Relaxed structures: I4/mmm NbPd3(001) on I41/amd NbBO4(110)

5 cells of NbPd3(001) on 3 of NbBO4(110), with [110] along [001]; the film is strained by −0.5% and −4.3% in the plane and +2.6% along its normal. The learned potential PET-MAD placed the film on the substrate, for up to three pairs of terminations. DFT then relaxed up to 6 Å on each side of the interface, with the rest of the substrate held and the rest of the film rigid, and the same atoms of each slab alone.

The interface (24 B, 39 Nb, 96 O and 45 Pd atoms), relaxed in r2SCAN+rVV10:
204
Lattice="2.9009 4.6517 0 -12.6395 4.6517 0 0 0 43.2" pbc="T T F"
O -1.28 1.044 7.094
O -6.161 3.604 7.085
O -0.981 3.604 7.085
O -8.74 5.696 7.094
O -3.56 5.696 7.094
O -8.44 8.256 7.085
B -1.139 2.324 7.838
B -8.599 6.976 7.838
B -3.419 6.976 7.838
Nb -10.05 4.652 8.063
Nb -4.87 4.652 8.063
Nb 0.31 4.652 8.063
O -2.377 2.059 8.701
O -5.095 2.601 8.718
O 0.086 2.601 8.718
O -9.836 6.711 8.701
O -4.656 6.711 8.701
O -7.374 7.253 8.718
O -8.654 4.284 9.425
O -3.474 4.284 9.425
O 1.706 4.284 9.425
O -11.449 5.024 9.418
O -6.269 5.024 9.418
O -1.089 5.024 9.418
B -0.001 0.001 10.211
Nb -3.73 2.327 10.176
Nb 1.45 2.327 10.176
B -7.46 4.652 10.211
B -2.28 4.653 10.211
Nb -6.01 6.979 10.176
O -0.151 1.22 10.983
O -7.304 3.431 10.978
O -2.124 3.431 10.978
O -7.61 5.872 10.983
O -2.43 5.872 10.983
O -9.583 8.082 10.978
O -2.746 1.226 11.594
O -4.712 3.427 11.595
O 0.468 3.427 11.595
O -10.206 5.878 11.594
O -5.025 5.878 11.594
O -6.991 8.079 11.595
Nb -6.32 2.326 12.38
Nb -1.14 2.326 12.38
B -10.05 4.652 12.38
B -4.869 4.652 12.38
B 0.311 4.652 12.38
Nb -8.599 6.978 12.38
O -11.223 4.254 13.165
O -6.043 4.254 13.165
O -0.863 4.254 13.165
O -8.876 5.049 13.165
O -3.696 5.049 13.165
O 1.485 5.049 13.165
O -4.904 1.928 13.792
O 0.277 1.928 13.792
O -2.556 2.723 13.792
O -7.183 6.58 13.792
O -10.015 7.375 13.792
O -4.835 7.375 13.792
Nb 0 0 14.578
B -3.73 2.326 14.578
B 1.45 2.326 14.578
Nb -7.459 4.652 14.578
Nb -2.279 4.652 14.578
B -6.009 6.978 14.578
O -9.069 3.555 15.363
O -3.889 3.555 15.363
O 1.291 3.555 15.363
O -11.03 5.749 15.363
O -5.849 5.749 15.363
O -0.669 5.749 15.363
O -0.98 1.097 15.99
O -6.479 3.555 15.99
O -1.299 3.555 15.99
O -8.44 5.749 15.99
O -3.259 5.749 15.99
O -8.758 8.207 15.99
B -6.32 2.326 16.775
B -1.14 2.326 16.775
Nb -10.05 4.652 16.775
Nb -4.869 4.652 16.775
Nb 0.311 4.652 16.775
B -8.599 6.978 16.775
O -2.313 1.928 17.561
O -5.146 2.723 17.561
O 0.034 2.723 17.561
O -9.773 6.58 17.561
O -4.593 6.58 17.561
O -7.425 7.375 17.561
O -8.633 4.254 18.187
O -3.453 4.254 18.187
O 1.727 4.254 18.187
O -11.466 5.049 18.187
O -6.286 5.049 18.187
O -1.106 5.049 18.187
B 0 0 18.973
Nb -3.73 2.326 18.973
Nb 1.45 2.326 18.973
B -7.459 4.652 18.973
B -2.279 4.652 18.973
Nb -6.009 6.978 18.973
O -0.158 1.226 19.763
O -7.297 3.426 19.753
O -2.124 3.42 19.765
O -7.614 5.883 19.755
O -2.45 5.873 19.752
O -9.576 8.082 19.754
O -2.771 1.22 20.415
O -4.723 3.418 20.373
O 0.476 3.422 20.422
O -10.204 5.89 20.397
O -5.043 5.878 20.38
O -6.958 8.086 20.393
Nb -3.435 6.969 21.148
Nb -1.134 2.314 21.185
B -4.891 4.642 21.152
B 0.299 4.647 21.22
B -10.02 4.668 21.188
Nb -8.584 6.998 21.165
O -11.169 4.248 21.975
O -6.029 4.242 21.952
O -0.86 4.202 22.026
O -3.756 5.031 21.955
O -8.86 5.097 21.976
O 1.454 5.079 22.012
O -4.934 1.823 22.527
O -2.581 2.66 22.622
O -7.173 6.629 22.605
O -9.981 7.42 22.599
O -4.808 7.431 22.581
O 0.295 1.957 22.676
B -3.794 2.252 23.292
B -5.988 7.064 23.327
Nb -2.403 4.582 23.357
Nb -12.59 4.68 23.363
Nb -7.388 4.703 23.362
B -11.11 6.969 23.375
O -4.106 3.366 24.136
O -9.068 3.659 24.125
O -10.853 5.733 24.125
O -5.748 5.849 24.115
O -0.824 5.669 24.23
O 1.357 3.57 24.253
Nb -0.215 4.152 25.615
Pd -1.739 2.052 25.699
Nb -9.747 4.788 25.659
Pd -8.085 6.801 25.767
Nb -4.628 2.264 25.889
Pd -6.975 3.605 25.869
Pd -3.063 4.607 25.96
Nb -5.461 5.777 26.071
Nb -10.13 8.588 26.099
Pd 0.849 1.651 26.154
Pd -6.032 7.644 27.796
Pd -5.118 4.03 28.008
Pd -11.158 4.312 28.001
Pd -7.456 5.296 28.016
Pd -3.666 6.405 27.999
Pd -9.739 6.629 28.02
Pd -2.91 2.655 28.051
Pd 0.707 3.487 28.126
Pd -1.392 5.004 28.058
Pd -0.769 1.124 28.155
Nb -7.02 3.52 30.045
Nb -3.325 4.466 30.041
Pd -9.296 4.799 30.035
Pd -5.567 5.88 30.018
Nb -7.847 7.14 30.028
Pd -4.779 2.147 30.067
Pd -1.109 3.057 30.082
Nb 0.341 5.37 30.086
Nb -11.522 6.232 30.064
Pd -10.05 8.559 30.075
Pd -0.712 1.165 32.099
Pd -2.951 2.56 32.1
Pd 0.738 3.49 32.1
Pd -5.188 3.956 32.099
Pd -11.115 4.421 32.1
Pd -1.5 4.887 32.099
Pd -7.426 5.351 32.1
Pd -3.738 6.281 32.1
Pd -9.664 6.747 32.099
Pd -5.975 7.678 32.099
Pd -7.034 3.492 34.148
Pd -3.346 4.422 34.148
Pd 0.342 5.353 34.148
Pd -11.51 6.283 34.148
Pd -7.821 7.214 34.148
Nb -4.793 2.098 34.154
Nb -1.105 3.028 34.154
Nb -9.269 4.888 34.154
Nb -5.581 5.819 34.154
Nb -10.056 8.61 34.154
Pd -0.711 1.166 36.071
Pd -2.949 2.562 36.071
Pd 0.739 3.492 36.071
Pd -5.187 3.957 36.071
Pd -11.113 4.423 36.071
Pd -1.499 4.888 36.071
Pd -7.425 5.353 36.071
Pd -3.737 6.283 36.071
Pd -9.663 6.748 36.071
Pd -5.974 7.679 36.071

The strained slab of I4/mmm NbPd3(001) alone (15 Nb and 45 Pd atoms), relaxed in r2SCAN+rVV10:
60
Lattice="2.9009 4.6517 0 -12.6395 4.6517 0 0 0 24" pbc="T T F"
Pd -7.03 3.457 6.941
Pd -3.342 4.387 6.941
Pd 0.346 5.318 6.941
Pd -11.506 6.248 6.941
Pd -7.818 7.178 6.941
Nb -4.792 2.06 6.966
Nb -1.104 2.991 6.966
Nb -9.268 4.851 6.966
Nb -5.58 5.782 6.966
Nb -10.055 8.573 6.966
Pd -0.711 1.131 8.976
Pd -2.949 2.526 8.978
Pd 0.74 3.457 8.978
Pd -5.186 3.922 8.976
Pd -11.112 4.387 8.978
Pd -1.498 4.852 8.976
Pd -7.424 5.317 8.978
Pd -3.736 6.248 8.978
Pd -9.662 6.713 8.976
Pd -5.974 7.643 8.976
Pd -4.792 2.061 11.029
Pd -1.104 2.991 11.029
Nb -7.03 3.456 11.044
Nb -3.342 4.386 11.044
Pd -9.268 4.852 11.029
Nb 0.346 5.317 11.044
Pd -5.58 5.782 11.029
Nb -11.506 6.247 11.044
Nb -7.818 7.178 11.044
Pd -10.055 8.573 11.029
Pd -0.71 1.131 13.07
Pd -2.948 2.525 13.07
Pd 0.74 3.456 13.07
Pd -5.186 3.922 13.07
Pd -11.112 4.386 13.07
Pd -1.497 4.852 13.07
Pd -7.424 5.316 13.07
Pd -3.736 6.247 13.07
Pd -9.661 6.713 13.07
Pd -5.973 7.643 13.07
Nb -4.791 2.063 15.125
Nb -1.103 2.993 15.125
Pd -7.032 3.458 15.119
Pd -3.343 4.388 15.119
Nb -9.266 4.854 15.125
Pd 0.345 5.318 15.119
Nb -5.578 5.784 15.125
Pd -11.507 6.248 15.119
Pd -7.819 7.179 15.119
Nb -10.054 8.575 15.125
Pd -0.709 1.132 17.041
Pd -2.947 2.527 17.042
Pd 0.742 3.458 17.042
Pd -5.185 3.923 17.041
Pd -11.111 4.388 17.042
Pd -1.496 4.853 17.041
Pd -7.422 5.318 17.042
Pd -3.734 6.249 17.042
Pd -9.66 6.714 17.041
Pd -5.972 7.644 17.041

The interface (24 B, 39 Nb, 96 O and 45 Pd atoms), relaxed in r2SCAN+rVV10:
204
Lattice="2.9009 4.6517 0 -12.6395 4.6517 0 0 0 43.2" pbc="T T F"
O -1.28 1.044 6.969
O -6.161 3.604 6.959
O -0.981 3.604 6.959
O -8.74 5.696 6.969
O -3.56 5.696 6.969
O -8.44 8.256 6.959
B -1.139 2.324 7.713
B -8.599 6.976 7.713
B -3.419 6.976 7.713
Nb -10.05 4.652 7.937
Nb -4.87 4.652 7.937
Nb 0.31 4.652 7.937
O -2.377 2.059 8.575
O -5.095 2.601 8.592
O 0.086 2.601 8.592
O -9.836 6.711 8.575
O -4.656 6.711 8.575
O -7.374 7.253 8.592
O -8.654 4.284 9.299
O -3.474 4.284 9.299
O 1.706 4.284 9.299
O -11.449 5.024 9.293
O -6.269 5.024 9.293
O -1.089 5.024 9.293
B -0.001 0.001 10.085
Nb -3.73 2.327 10.05
Nb 1.45 2.327 10.05
B -7.46 4.652 10.085
B -2.28 4.653 10.085
Nb -6.01 6.979 10.05
O -0.151 1.22 10.858
O -7.304 3.431 10.852
O -2.124 3.431 10.852
O -7.61 5.872 10.858
O -2.43 5.872 10.858
O -9.583 8.082 10.852
O -2.746 1.226 11.469
O -4.712 3.427 11.47
O 0.468 3.427 11.47
O -10.206 5.878 11.469
O -5.025 5.878 11.469
O -6.991 8.079 11.47
Nb -6.32 2.326 12.254
Nb -1.14 2.326 12.254
B -10.05 4.652 12.254
B -4.869 4.652 12.254
B 0.311 4.652 12.254
Nb -8.599 6.978 12.254
O -11.223 4.254 13.04
O -6.043 4.254 13.04
O -0.863 4.254 13.04
O -8.876 5.049 13.04
O -3.696 5.049 13.04
O 1.485 5.049 13.04
O -4.904 1.928 13.666
O 0.277 1.928 13.666
O -2.556 2.723 13.666
O -7.183 6.58 13.666
O -10.015 7.375 13.666
O -4.835 7.375 13.666
Nb 0 0 14.452
B -3.73 2.326 14.452
B 1.45 2.326 14.452
Nb -7.459 4.652 14.452
Nb -2.279 4.652 14.452
B -6.009 6.978 14.452
O -9.069 3.555 15.238
O -3.889 3.555 15.238
O 1.291 3.555 15.238
O -11.03 5.749 15.238
O -5.849 5.749 15.238
O -0.669 5.749 15.238
O -0.98 1.097 15.864
O -6.479 3.555 15.864
O -1.299 3.555 15.864
O -8.44 5.749 15.864
O -3.259 5.749 15.864
O -8.758 8.207 15.864
B -6.32 2.326 16.65
B -1.14 2.326 16.65
Nb -10.05 4.652 16.65
Nb -4.869 4.652 16.65
Nb 0.311 4.652 16.65
B -8.599 6.978 16.65
O -2.313 1.928 17.435
O -5.146 2.723 17.435
O 0.034 2.723 17.435
O -9.773 6.58 17.435
O -4.593 6.58 17.435
O -7.425 7.375 17.435
O -8.633 4.254 18.062
O -3.453 4.254 18.062
O 1.727 4.254 18.062
O -11.466 5.049 18.062
O -6.286 5.049 18.062
O -1.106 5.049 18.062
B 0 0 18.848
Nb -3.73 2.326 18.848
Nb 1.45 2.326 18.848
B -7.459 4.652 18.848
B -2.279 4.652 18.848
Nb -6.009 6.978 18.848
O -0.158 1.226 19.63
O -7.302 3.426 19.631
O -2.123 3.427 19.636
O -7.614 5.876 19.639
O -2.435 5.877 19.636
O -9.584 8.079 19.639
O -2.755 1.223 20.269
O -4.705 3.43 20.268
O 0.469 3.425 20.268
O -10.214 5.878 20.287
O -5.028 5.879 20.268
O -6.984 8.077 20.287
Nb -6.319 2.335 21.039
Nb -1.14 2.318 21.039
B 0.315 4.649 21.044
B -4.873 4.655 21.044
B -10.049 4.652 21.068
Nb -8.599 6.978 21.055
O -6.052 4.26 21.823
O -0.865 4.252 21.84
O 1.494 5.044 21.824
O -3.693 5.052 21.839
O -11.223 4.25 21.862
O -8.875 5.054 21.862
O -4.951 1.993 22.51
O 0.231 1.962 22.492
O -2.508 2.659 22.511
O -7.237 6.63 22.532
O -9.961 7.326 22.532
O -4.789 7.342 22.491
Nb -7.448 4.654 23.219
Nb -2.279 4.652 23.181
Nb 2.89 4.65 23.219
B -3.73 2.327 23.308
B 1.436 2.332 23.295
B -5.994 6.972 23.295
O 1.352 3.625 23.999
O -5.911 5.68 24
O -8.933 3.551 24.089
O -3.73 3.588 24.066
O -0.83 5.718 24.067
O -11.167 5.754 24.091
Pd 0.32 1.394 26.078
Pd -1.905 2.806 26.102
Pd -7.77 3.274 26.073
Pd 1.827 3.717 26.08
Pd -4.123 4.209 26.106
Pd -10.046 4.658 26.08
Pd -0.424 5.112 26.107
Pd -6.375 5.603 26.084
Pd -2.643 6.515 26.103
Pd -8.595 6.984 26.061
Nb -1.472 0.937 28.037
Pd -0.037 3.268 28.014
Nb -5.978 3.731 28.036
Pd -8.193 5.143 28.016
Pd -4.51 6.053 28.013
Nb -10.435 6.504 28.039
Nb -6.755 7.465 28.039
Pd -8.998 8.825 28.016
Pd -3.724 2.335 28.061
Nb -2.274 4.66 28.054
Pd 0.359 1.401 30.096
Pd -1.876 2.797 30.104
Pd -7.809 3.266 30.096
Pd 1.807 3.729 30.104
Pd -4.116 4.196 30.114
Pd -10.045 4.659 30.093
Pd -0.433 5.123 30.115
Pd -6.356 5.59 30.104
Pd -2.673 6.523 30.104
Pd -8.594 6.985 30.094
Nb -3.725 2.333 32.114
Nb -0.037 3.263 32.114
Nb -8.201 5.124 32.114
Nb -4.513 6.054 32.114
Nb -8.988 8.845 32.114
Pd -1.487 0.939 32.157
Pd -5.962 3.731 32.157
Pd -2.274 4.661 32.157
Pd -10.438 6.521 32.157
Pd -6.75 7.452 32.157
Pd 0.358 1.403 34.195
Pd -1.879 2.799 34.196
Pd -7.806 3.263 34.195
Pd 1.809 3.729 34.196
Pd -4.118 4.194 34.195
Pd -10.043 4.66 34.196
Pd -0.43 5.124 34.195
Pd -6.355 5.59 34.196
Pd -2.667 6.52 34.196
Pd -8.594 6.985 34.195
Nb -1.489 0.938 36.195
Pd -3.729 2.336 36.215
Pd -0.041 3.267 36.215
Nb -5.965 3.729 36.195
Nb -2.276 4.659 36.195
Pd -8.204 5.127 36.215
Pd -4.516 6.058 36.215
Nb -10.44 6.52 36.195
Nb -6.752 7.45 36.195
Pd -8.992 8.849 36.215

The strained slab of I4/mmm NbPd3(001) alone (15 Nb and 45 Pd atoms), relaxed in r2SCAN+rVV10:
60
Lattice="2.9009 4.6517 0 -12.6395 4.6517 0 0 0 24" pbc="T T F"
Pd 0.357 1.404 6.94
Pd -1.881 2.799 6.941
Pd -7.807 3.265 6.94
Pd 1.807 3.73 6.941
Pd -4.119 4.195 6.94
Pd -10.045 4.66 6.941
Pd -0.431 5.125 6.94
Pd -6.357 5.59 6.941
Pd -2.668 6.521 6.941
Pd -8.595 6.986 6.94
Nb -1.487 0.939 8.879
Pd -3.725 2.334 8.851
Pd -0.037 3.265 8.851
Nb -5.963 3.73 8.879
Nb -2.275 4.66 8.879
Pd -8.201 5.125 8.851
Pd -4.512 6.056 8.851
Nb -10.439 6.521 8.879
Nb -6.75 7.451 8.879
Pd -8.988 8.847 8.851
Pd 0.357 1.404 10.928
Pd -1.881 2.799 10.929
Pd -7.807 3.264 10.928
Pd 1.807 3.73 10.929
Pd -4.119 4.195 10.928
Pd -10.045 4.66 10.929
Pd -0.431 5.125 10.928
Pd -6.357 5.59 10.929
Pd -2.669 6.521 10.929
Pd -8.595 6.986 10.928
Nb -3.726 2.333 12.941
Nb -0.038 3.263 12.941
Nb -8.201 5.124 12.941
Nb -4.513 6.054 12.941
Nb -8.989 8.845 12.941
Pd -1.487 0.939 12.984
Pd -5.963 3.731 12.984
Pd -2.274 4.661 12.984
Pd -10.438 6.521 12.984
Pd -6.75 7.452 12.984
Pd 0.357 1.403 15.022
Pd -1.88 2.799 15.023
Pd -7.807 3.263 15.022
Pd 1.808 3.729 15.023
Pd -4.118 4.194 15.022
Pd -10.044 4.66 15.023
Pd -0.43 5.124 15.022
Pd -6.356 5.59 15.023
Pd -2.667 6.52 15.023
Pd -8.594 6.985 15.022
Nb -1.489 0.938 17.022
Pd -3.729 2.336 17.042
Pd -0.041 3.267 17.042
Nb -5.965 3.729 17.022
Nb -2.277 4.659 17.022
Pd -8.205 5.127 17.042
Pd -4.517 6.058 17.042
Nb -10.441 6.52 17.022
Nb -6.752 7.45 17.022
Pd -8.992 8.849 17.042
